Relaxed structures from a DFT study of one Cr atom on free-standing monolayer 1H-MoSe2 with two Se vacancies, one in each face and as close as they can be

They can include metastable forms and reference structures, such as a clean host or a free molecule. Learned potentials proposed many of the starting structures, and made any amorphous part.

A slab (CrMo27Se52, net moment 2 μB), relaxed in r2SCAN+rVV10:
80
Lattice="14.8664 8.5831 0 -14.8664 8.5831 0 0 0 17" pbc="T T F"
Se -1.6 2.811 6.604
Se 1.589 2.793 6.613
Se -4.935 2.877 6.621
Se 4.93 2.875 6.624
Se -6.614 5.75 6.623
Se -3.298 5.726 6.619
Se -0.001 5.734 6.617
Se 3.294 5.718 6.622
Se 6.613 5.748 6.625
Se -9.934 5.763 6.618
Se 9.937 5.765 6.619
Se -11.724 8.62 6.627
Se -8.314 8.617 6.627
Se -4.969 8.611 6.625
Se -1.658 8.606 6.617
Se 1.657 8.604 6.617
Se 4.968 8.605 6.625
Se 8.311 8.617 6.626
Se 11.716 8.623 6.624
Se -6.613 11.472 6.623
Se -3.292 11.487 6.616
Se 0 11.473 6.605
Se 3.295 11.481 6.614
Se 6.612 11.47 6.622
Se -1.615 14.395 6.587
Se 1.624 14.386 6.582
Mo 0.017 15.426 8.203
Mo -1.403 0.943 8.263
Mo 1.386 0.915 8.274
Mo -6.599 3.838 8.277
Mo -3.278 3.808 8.273
Mo -0.004 3.812 8.273
Mo 3.271 3.8 8.277
Mo 6.596 3.836 8.279
Mo -11.615 6.716 8.264
Mo -8.282 6.705 8.276
Mo -4.954 6.694 8.276
Mo -1.651 6.692 8.273
Mo 1.649 6.69 8.274
Mo 4.951 6.689 8.278
Mo 8.282 6.705 8.277
Mo 11.617 6.722 8.265
Mo -9.989 9.563 8.278
Mo -6.634 9.563 8.278
Mo -3.305 9.573 8.274
Mo 0 9.564 8.269
Mo 3.305 9.569 8.273
Mo 6.632 9.561 8.278
Mo 9.985 9.567 8.276
Mo -4.946 12.436 8.273
Mo 1.63 12.448 8.259
Mo 4.946 12.433 8.272
Mo -1.625 12.453 8.26
Se -1.594 2.804 9.934
Se 1.582 2.791 9.934
Se -4.934 2.879 9.93
Se 4.93 2.876 9.932
Se -3.296 5.725 9.929
Se -0.002 5.735 9.928
Se 3.291 5.72 9.93
Se 6.614 5.749 9.931
Se -9.944 5.763 9.923
Se -6.615 5.751 9.93
Se 9.947 5.766 9.923
Se -11.745 8.617 9.917
Se -8.313 8.615 9.929
Se -4.965 8.612 9.927
Se -1.655 8.608 9.926
Se 1.654 8.607 9.926
Se 4.964 8.608 9.927
Se 8.311 8.616 9.928
Se 11.744 8.626 9.915
Se -6.608 11.474 9.93
Se -3.283 11.495 9.922
Se 0.001 11.479 9.919
Se 3.285 11.49 9.922
Se 6.607 11.473 9.929
Se -1.564 14.428 9.905
Se 1.575 14.417 9.907
Cr -0.047 16.981 10.418

A slab (CrMo27Se52), relaxed in r2SCAN+rVV10:
80
Lattice="14.8664 8.5831 0 -14.8664 8.5831 0 0 0 17" pbc="T T F"
Se -11.276 8.533 6.56
Se 4.962 2.913 6.809
Se -9.811 5.691 6.751
Se -6.545 5.714 6.85
Se 3.273 5.683 6.847
Se 6.595 5.737 6.835
Se -8.176 8.593 6.826
Se 1.635 8.591 6.828
Se 4.936 8.613 6.818
Se 8.264 8.593 6.846
Se 11.583 8.55 6.84
Se -0.017 11.54 6.828
Se 3.255 11.549 6.809
Se 6.629 11.454 6.837
Se -1.715 14.39 6.821
Se 1.487 14.784 6.824
Se -4.907 2.852 6.878
Se 0.008 5.611 6.902
Se -3.257 5.651 6.891
Se 9.876 5.72 6.857
Se -4.915 8.569 6.865
Se -1.64 8.572 6.855
Se -6.591 11.444 6.853
Se -3.293 11.467 6.864
Se 1.621 2.576 7.001
Se -1.573 2.691 6.955
Mo -13.363 8.718 7.919
Mo -11.409 6.707 8.381
Mo -9.879 9.587 8.423
Mo 1.603 12.566 8.449
Mo -6.585 3.814 8.512
Mo 3.329 3.778 8.525
Mo 6.608 3.825 8.496
Mo -8.232 6.665 8.476
Mo -4.912 6.657 8.527
Mo -1.625 6.656 8.527
Mo 1.644 6.669 8.503
Mo 4.933 6.697 8.478
Mo 8.233 6.686 8.506
Mo 11.506 6.678 8.533
Mo -6.577 9.535 8.512
Mo -3.281 9.547 8.514
Mo 6.597 9.548 8.486
Mo 9.914 9.53 8.521
Mo 0.005 9.59 8.478
Mo 3.281 9.6 8.458
Mo -4.962 12.406 8.518
Mo 4.952 12.442 8.466
Mo -1.655 12.471 8.512
Mo -0.334 15.51 8.525
Mo -3.258 3.742 8.562
Mo 0.024 3.735 8.622
Mo 13.233 9.278 8.55
Se -11.759 8.666 9.894
Se 1.571 14.555 10.024
Cr 0.609 0.944 10.137
Se 3.316 5.741 10.147
Se 6.573 5.74 10.149
Se -9.903 5.75 10.143
Se -8.283 8.589 10.125
Se 1.655 8.627 10.125
Se 4.917 8.626 10.124
Se 0.033 11.536 10.12
Se 6.584 11.46 10.137
Se 3.239 11.55 10.092
Se -6.593 5.726 10.163
Se -3.264 5.687 10.192
Se 0.01 5.731 10.195
Se 9.853 5.718 10.184
Se 11.553 8.549 10.215
Se -4.927 8.581 10.175
Se -1.614 8.607 10.157
Se 8.231 8.595 10.163
Se -9.895 11.433 10.151
Se -6.611 11.446 10.167
Se 9.909 11.43 10.188
Se -3.287 11.467 10.167
Se -1.589 2.655 10.253
Se -1.706 14.381 10.257
Se 1.7 3.065 10.44

A slab (CrMo27Se52), relaxed in r2SCAN+rVV10:
80
Lattice="14.8664 8.5831 0 -14.8664 8.5831 0 0 0 17" pbc="T T F"
Se 4.932 2.873 6.844
Se -9.823 5.691 6.789
Se -6.542 5.693 6.846
Se 6.561 5.738 6.844
Se 9.804 5.669 6.825
Se 3.291 5.816 6.829
Se 0.01 5.895 6.769
Se -4.943 8.549 6.843
Se 11.55 8.465 6.775
Se -11.506 8.568 6.805
Se -8.237 8.556 6.839
Se -1.653 8.647 6.845
Se 8.268 8.585 6.846
Se 1.661 8.696 6.845
Se 4.948 8.653 6.843
Se -6.645 11.415 6.841
Se -3.344 11.435 6.839
Se 6.651 11.45 6.847
Se -0.005 11.542 6.845
Se -1.803 14.277 6.752
Se -1.428 2.603 6.932
Se -4.855 2.825 6.85
Se 1.671 2.95 6.865
Se -3.225 5.656 6.856
Se 3.265 11.573 6.854
Se 1.509 14.617 6.911
Cr 0.45 1.721 8.5
Mo -3.184 3.722 8.5
Mo -6.535 3.787 8.5
Mo 6.58 3.816 8.5
Mo 3.344 3.932 8.5
Mo 0.054 4.133 8.5
Mo -11.366 6.639 8.5
Mo -8.218 6.641 8.5
Mo -4.893 6.637 8.5
Mo -1.622 6.734 8.5
Mo 4.932 6.738 8.5
Mo 8.214 6.668 8.5
Mo 1.642 6.782 8.5
Mo -13.342 8.415 8.5
Mo 13.191 9.018 8.5
Mo -9.865 9.542 8.5
Mo -6.605 9.506 8.5
Mo -3.324 9.546 8.5
Mo 9.955 9.499 8.5
Mo -0.001 9.629 8.5
Mo 3.306 9.645 8.5
Mo 6.623 9.553 8.5
Mo -5.009 12.371 8.5
Mo -1.703 12.406 8.5
Mo 4.989 12.431 8.5
Mo 1.597 12.557 8.5
Mo -3.427 15.171 8.5
Mo -0.458 15.314 8.5
Se -1.428 2.603 10.068
Se -4.855 2.825 10.149
Se 1.671 2.95 10.136
Se -3.225 5.656 10.144
Se 3.265 11.573 10.146
Se 1.509 14.617 10.088
Se 4.933 2.873 10.156
Se -9.824 5.69 10.21
Se -6.542 5.693 10.154
Se 6.561 5.738 10.156
Se 9.804 5.669 10.175
Se 3.291 5.816 10.171
Se 0.01 5.895 10.231
Se -4.943 8.549 10.157
Se 11.55 8.465 10.225
Se -11.506 8.568 10.195
Se -8.237 8.556 10.161
Se -1.653 8.648 10.155
Se 8.268 8.585 10.154
Se 1.661 8.696 10.155
Se 4.948 8.653 10.156
Se -6.645 11.415 10.159
Se -3.344 11.435 10.161
Se 6.651 11.45 10.153
Se -0.005 11.542 10.155
Se -1.803 14.277 10.248

A slab (CrMo27Se52, net moment 2 μB), relaxed in r2SCAN+rVV10:
80
Lattice="14.8664 8.5831 0 -14.8664 8.5831 0 0 0 17" pbc="T T F"
Se -1.596 2.758 6.607
Se 1.61 2.769 6.602
Se -4.942 2.863 6.61
Se 4.953 2.865 6.607
Se -9.922 5.741 6.613
Se -6.599 5.732 6.616
Se -3.283 5.694 6.62
Se 0.004 5.696 6.617
Se 3.293 5.698 6.618
Se 6.608 5.734 6.615
Se 9.93 5.74 6.613
Se -11.616 8.585 6.581
Se -8.264 8.595 6.611
Se -4.937 8.593 6.622
Se -1.642 8.592 6.623
Se 1.65 8.593 6.622
Se 4.946 8.596 6.622
Se 8.274 8.596 6.612
Se 11.63 8.585 6.585
Se -6.594 11.455 6.616
Se -3.269 11.489 6.622
Se 0.004 11.487 6.623
Se 3.276 11.492 6.623
Se 6.604 11.456 6.617
Se -1.574 14.443 6.621
Se 1.578 14.448 6.623
Mo -13.319 9.398 8.221
Mo 13.334 9.382 8.23
Mo -6.6 3.82 8.27
Mo -3.277 3.767 8.266
Mo 0.006 3.761 8.262
Mo 3.29 3.771 8.263
Mo 6.61 3.821 8.268
Mo -11.584 6.717 8.264
Mo -8.263 6.689 8.268
Mo -4.936 6.671 8.273
Mo -1.639 6.665 8.273
Mo 1.648 6.666 8.272
Mo 4.946 6.674 8.272
Mo 8.271 6.689 8.268
Mo 11.591 6.714 8.266
Mo -9.933 9.546 8.259
Mo -6.604 9.545 8.271
Mo 6.614 9.546 8.271
Mo 9.943 9.544 8.262
Mo -3.286 9.564 8.275
Mo 0.004 9.562 8.278
Mo 3.294 9.566 8.275
Mo -4.94 12.421 8.272
Mo 4.948 12.422 8.272
Mo -1.618 12.472 8.276
Mo 1.624 12.474 8.276
Mo -0.007 15.562 8.279
Se -1.589 2.713 9.907
Se 1.603 2.719 9.905
Se -4.942 2.859 9.921
Se 4.952 2.86 9.919
Se -9.924 5.747 9.922
Se -6.602 5.732 9.924
Se -3.282 5.688 9.923
Se 0.005 5.687 9.92
Se 3.293 5.691 9.921
Se 6.611 5.733 9.923
Se 9.931 5.745 9.923
Se -11.65 8.602 9.916
Se -8.274 8.597 9.921
Se -4.941 8.592 9.924
Se -1.643 8.588 9.928
Se 1.652 8.589 9.928
Se 4.95 8.594 9.924
Se 8.282 8.597 9.923
Se 11.657 8.597 9.92
Se -6.597 11.456 9.924
Se -3.273 11.49 9.927
Se 0.004 11.487 9.931
Se 3.28 11.493 9.926
Se 6.605 11.456 9.925
Se -1.579 14.454 9.923
Se 1.581 14.46 9.92
Cr 0.027 0.245 10.419

A slab (CrMo27Se52, net moment 2 μB), relaxed in r2SCAN+rVV10:
80
Lattice="14.8664 8.5831 0 -14.8664 8.5831 0 0 0 17" pbc="T T F"
Se 1.579 2.731 6.621
Se -1.614 2.815 6.582
Se 4.928 2.846 6.622
Se -4.944 2.859 6.607
Se -9.924 5.732 6.612
Se -6.611 5.73 6.615
Se -3.3 5.714 6.61
Se 0.002 5.706 6.612
Se 3.289 5.678 6.622
Se 6.612 5.718 6.622
Se 9.944 5.742 6.617
Se -11.711 8.585 6.621
Se -8.305 8.593 6.621
Se -4.962 8.596 6.621
Se -1.653 8.587 6.615
Se 1.656 8.576 6.615
Se 4.963 8.572 6.621
Se 8.3 8.589 6.618
Se 11.681 8.596 6.603
Se 6.61 11.442 6.614
Se -6.608 11.451 6.622
Se -3.278 11.478 6.618
Se 0.003 11.456 6.608
Se 3.298 11.452 6.61
Se -1.581 14.404 6.604
Se 1.63 14.363 6.582
Mo -1.46 0.937 8.224
Mo 0.082 15.436 8.225
Mo -6.601 3.816 8.268
Mo -3.288 3.793 8.259
Mo -0.012 3.78 8.264
Mo 3.264 3.756 8.275
Mo 6.596 3.809 8.277
Mo -8.275 6.681 8.271
Mo -4.952 6.677 8.27
Mo -1.649 6.669 8.267
Mo 1.648 6.66 8.271
Mo 4.948 6.656 8.274
Mo 8.282 6.68 8.272
Mo 11.619 6.709 8.262
Mo -13.466 9.39 8.279
Mo -9.981 9.532 8.275
Mo -6.628 9.541 8.274
Mo 0.004 9.542 8.268
Mo 3.306 9.54 8.27
Mo 6.627 9.532 8.271
Mo 9.97 9.548 8.264
Mo -3.298 9.557 8.272
Mo -4.94 12.416 8.272
Mo -1.612 12.445 8.264
Mo 1.641 12.423 8.26
Mo 4.95 12.404 8.267
Mo 3.267 15.266 8.264
Se 1.566 2.728 9.921
Se -1.611 2.781 9.917
Se 4.928 2.846 9.93
Se -4.94 2.861 9.919
Se -6.611 5.728 9.924
Se -3.297 5.705 9.921
Se -0.002 5.702 9.922
Se 3.286 5.681 9.925
Se 6.615 5.722 9.927
Se 9.951 5.746 9.92
Se -11.72 8.576 9.921
Se -8.303 8.589 9.925
Se -4.959 8.593 9.923
Se -1.651 8.585 9.923
Se 1.655 8.578 9.924
Se 4.962 8.576 9.923
Se 8.305 8.592 9.921
Se 11.726 8.614 9.905
Se 6.609 11.445 9.923
Se -6.604 11.451 9.928
Se -3.273 11.481 9.921
Se 0.007 11.459 9.919
Se 3.292 11.46 9.921
Se 4.937 14.314 9.922
Se -1.543 14.433 9.905
Se 1.603 14.381 9.917
Cr 14.661 8.469 10.418

A slab (CrMo27Se52), relaxed in r2SCAN+rVV10:
80
Lattice="14.8664 8.5831 0 -14.8664 8.5831 0 0 0 17" pbc="T T F"
Se -11.364 8.474 6.696
Se 11.343 8.487 6.689
Se -6.559 5.706 6.844
Se 6.567 5.697 6.844
Se 0.003 5.804 6.762
Se 8.157 8.549 6.832
Se -8.161 8.555 6.833
Se -4.889 8.584 6.843
Se -1.637 8.62 6.847
Se 1.642 8.616 6.847
Se 4.896 8.571 6.841
Se -9.9 11.405 6.845
Se -6.595 11.426 6.842
Se 6.604 11.423 6.842
Se 9.898 11.412 6.844
Se -3.256 11.519 6.849
Se 0.003 11.528 6.848
Se 3.277 11.496 6.846
Se -4.993 14.273 6.842
Se 5.013 14.265 6.839
Se -1.584 2.701 6.871
Se 1.586 2.679 6.883
Se -3.265 5.668 6.852
Se 3.268 5.66 6.853
Se -1.539 14.543 6.904
Se 1.614 14.478 6.861
Cr -0.011 1.622 8.5
Mo -3.296 3.743 8.499
Mo 3.3 3.737 8.5
Mo 0 4.046 8.499
Mo -11.482 6.674 8.5
Mo -8.205 6.657 8.5
Mo -4.901 6.663 8.5
Mo -1.622 6.686 8.499
Mo 1.628 6.683 8.5
Mo 4.907 6.653 8.5
Mo 8.211 6.652 8.5
Mo 11.489 6.709 8.5
Mo -12.769 9.269 8.5
Mo 12.723 9.327 8.5
Mo -9.804 9.492 8.5
Mo -6.544 9.517 8.5
Mo 6.545 9.512 8.5
Mo 9.793 9.498 8.5
Mo -3.266 9.586 8.5
Mo 0.004 9.593 8.5
Mo 3.277 9.572 8.5
Mo -8.264 12.37 8.5
Mo -4.957 12.391 8.5
Mo 4.97 12.385 8.5
Mo 8.267 12.378 8.5
Mo -1.61 12.524 8.5
Mo 1.639 12.499 8.5
Mo 0.137 15.663 8.5
Se -1.584 2.701 10.128
Se 1.586 2.679 10.117
Se -3.264 5.667 10.147
Se 3.268 5.66 10.147
Se -1.539 14.543 10.097
Se 1.614 14.478 10.14
Se -6.559 5.706 10.156
Se 6.567 5.697 10.156
Se 0.003 5.804 10.237
Se 8.157 8.549 10.168
Se -8.161 8.555 10.167
Se -4.888 8.583 10.157
Se -1.637 8.619 10.152
Se 1.642 8.615 10.153
Se 4.896 8.571 10.159
Se -9.9 11.405 10.156
Se -6.595 11.426 10.158
Se 6.604 11.423 10.158
Se 9.899 11.412 10.155
Se -3.255 11.518 10.151
Se 0.003 11.528 10.152
Se 3.277 11.496 10.154
Se -4.994 14.273 10.159
Se 5.013 14.265 10.162
Se -11.365 8.474 10.304
Se 11.343 8.487 10.311
